Relaxed crystal structures

Al6C3N2 (R-3m), relaxed in r2SCANh:
{"group": "R-3m", "cell": {"a": 3.251, "c": 40.179}, "sites": [["Al", "6c", 0, 0, 0.0873], ["Al", "6c", 0, 0, 0.1893], ["Al", "6c", 0, 0, 0.3086], ["C", "3a", 0, 0, 0], ["C", "6c", 0, 0, 0.1349], ["N", "6c", 0, 0, 0.2637]]}

Al6C3N2 (R-3m), relaxed in r2SCAN:
{"group": "R-3m", "cell": {"a": 6.494, "c": 40.192}, "sites": [["Al", "6c", 0, 0, 0.0845], ["Al", "18h", 0.4949, 0.5051, 0.0866], ["Al", "6c", 0, 0, 0.2034], ["Al", "18h", 0.5062, 0.4938, 0.1878], ["Al", "6c", 0, 0, 0.3064], ["Al", "18h", 0.4978, 0.5022, 0.3092], ["C", "3a", 0, 0, 0], ["C", "9e", 0.5, 0, 0], ["N", "6c", 0, 0, 0.1306], ["C", "18h", 0.4989, 0.5011, 0.1358], ["C", "6c", 0, 0, 0.2597], ["N", "18h", 0.4993, 0.5007, 0.2638]]}

Al6C3N2 (C2/m), relaxed in r2SCAN:
{"group": "C2/m", "cell": {"a": 11.27, "b": 6.502, "c": 13.896, "beta": 105.62}, "sites": [["Al", "4i", 0.0855, 0, 0.2559], ["Al", "4i", 0.5842, 0, 0.2588], ["Al", "8j", 0.3372, 0.2468, 0.2596], ["Al", "4i", 0.196, 0, 0.5854], ["Al", "4i", 0.6946, 0, 0.5746], ["Al", "8j", 0.436, 0.254, 0.5645], ["Al", "4i", 0.307, 0, 0.9251], ["Al", "4i", 0.8076, 0, 0.9237], ["Al", "8j", 0.5598, 0.2516, 0.9267], ["C", "2a", 0, 0, 0], ["C", "2b", 0, 0.5, 0], ["C", "4e", 0.25, 0.25, 0], ["N", "4i", 0.1312, 0, 0.3992], ["C", "4i", 0.6347, 0, 0.4053], ["C", "8j", 0.3867, 0.2522, 0.4078], ["N", "4i", 0.2622, 0, 0.7879], ["C", "4i", 0.7618, 0, 0.7845], ["N", "8j", 0.5136, 0.2515, 0.7896]]}
